Relaxed structures from a DFT study of an O vacancy holding one H in amorphous Ga-Zn oxide (Ga:Zn = 1:5)

They can include metastable forms and reference structures, such as a clean host or a free molecule. Learned potentials proposed many of the starting structures, and made any amorphous part.

A periodic cell (Ga12HO77Zn60, charge +1), relaxed in HSE06:
150
Lattice="12.4306 0 0 0 12.4306 0 0 0 12.4306" pbc="T T T"
O 6.292 6.371 0.057
O 4.765 3.083 0.237
Ga 4.235 11.52 0.508
Zn 5.009 5.063 0.676
Ga 7.569 7.492 0.736
O 5.432 10.242 0.693
O 9.087 6.502 0.845
Zn 0.407 1.514 0.858
Zn 5.96 1.766 0.985
Zn 3.199 2.24 0.956
Zn 10.106 3.041 1.075
Zn 0.584 7.245 1.101
O 1.039 9.182 1.32
Zn 10.222 12.007 1.266
O 4.309 0.505 1.57
O 9.94 9.994 1.633
O 12.081 12.376 1.713
O 3.845 7.749 1.888
O 1.65 2.647 1.982
O 11.253 4.298 2.184
Zn 10.35 6.094 2.223
Zn 5.297 9.023 2.238
Zn 11.712 9.481 2.214
O 7.199 8.478 2.264
O 8.632 12.231 2.289
Zn 0.761 4.327 2.383
O 4.657 4.858 2.505
O 1.676 6.02 2.485
O 11.648 7.475 2.568
O 9.037 2.821 2.735
Zn 2.462 8.866 2.712
Zn 8.278 10.353 2.777
O 6.391 1.795 2.888
Ga 3.528 6.246 2.881
H 6.468 11.023 3.073
Zn 5.607 12.402 3.11
Ga 8.202 1.262 3.224
Ga 12.31 12.413 3.518
Zn 5.527 3.474 3.555
O 9.121 6.142 3.788
Zn 2.085 2.327 3.92
Zn 11.138 3.125 3.884
Zn 8.558 4.286 3.904
Zn 0.428 6.906 3.941
Zn 7.955 7.654 3.859
O 4.297 9.555 3.872
O 11.97 10.593 3.946
O 11.032 1.18 4.114
O 1.519 0.502 4.172
O 0.647 3.646 4.374
O 1.66 8.308 4.405
O 3.849 3.042 4.558
O 3.922 6.505 4.679
O 8.694 9.362 4.666
Zn 10.448 9.852 4.849
O 6.891 4.069 4.86
O 5.097 0.072 5.023
O 8.164 0.618 4.998
Zn 3.853 11.03 4.96
Zn 4.99 8.173 5.14
O 10.088 4.001 5.342
Zn 10.196 5.96 5.415
O 6.781 7.408 5.446
Zn 0.819 9.739 5.393
Zn 3.91 4.718 5.535
O 12.171 6.187 5.642
Zn 10.086 0.982 5.702
Zn 4.468 1.788 5.871
Ga 6.716 0.204 6.048
Ga 0.661 4.548 5.956
Zn 2.512 7.234 6.005
O 2.29 10.88 6.012
Zn 1.476 0.239 6.105
Zn 6.571 5.606 6.079
O 11.535 9.546 6.43
Zn 7.761 3.112 6.455
O 2.269 5.251 6.455
Zn 8.235 8.31 6.51
O 12.061 0.262 6.825
O 2.858 1.437 6.843
O 6.235 1.87 6.849
O 9.761 7.126 6.908
O 4.307 8.365 6.965
O 9.314 2.031 7.08
Zn 11.735 7.718 7.143
Zn 10.504 3.546 7.247
O 4.944 4.928 7.247
O 1.453 8.316 7.247
O 6.541 11.414 7.35
O 0.102 3.529 7.397
O 7.873 4.87 7.449
Zn 2.9 9.673 7.423
Zn 11.231 11.09 7.493
Zn 12.414 1.624 8.158
Zn 3.232 4.942 8.211
O 7.522 8.772 8.281
O 9.621 11.449 8.321
Zn 9.405 5.839 8.376
Zn 5.568 8.144 8.357
Zn 7.937 10.648 8.483
Zn 9.502 0.913 8.644
Ga 3.229 1.502 8.59
Zn 6.366 4.949 8.691
Zn 6.309 1.854 8.827
Zn 5.28 11.527 8.846
Zn 0.061 4.984 8.946
O 3.549 10.684 8.886
O 10.549 4.404 8.98
O 11.953 7.02 8.984
Zn 1.417 7.701 9.074
O 1.936 5.837 9.239
O 4.732 0.88 9.327
O 1.547 1.153 9.333
O 3.161 3.23 9.463
O 6.261 6.688 9.492
O 11.093 1.508 9.579
O 7.962 1.264 9.718
O 6.267 3.512 9.967
Zn 7.883 7.78 9.951
O 9.488 6.693 10.24
O 6.816 11.14 10.234
Ga 3.317 9.726 10.428
Ga 1.641 2.668 10.483
O 4.858 8.725 10.454
O 1.793 8.795 10.596
Zn 10.922 3.171 10.656
O 0.426 3.943 10.661
Ga 11.295 7.284 10.685
Zn 4.534 3.675 10.813
Zn 1.73 12.327 10.919
Zn 5.021 6.855 11.042
Zn 11.112 0.247 11.097
Zn 7.728 2.781 11.066
Ga 7.862 12.412 11.097
Zn 1.798 5.666 11.173
O 0.121 11.469 11.187
O 11.155 8.897 11.437
Zn 6.242 9.734 11.445
O 3.735 5.433 11.523
O 3.155 11.189 11.592
Zn 9.065 5.517 11.688
O 7.878 8.707 11.738
O 9.457 11.713 11.718
O 9.262 3.686 11.757
O 0.154 6.476 11.837
Zn 0.485 9.707 11.818
O 1.989 1.614 11.945
Zn 9.593 9.715 12.134
O 7.271 1.262 12.24
O 11.194 1.909 12.355
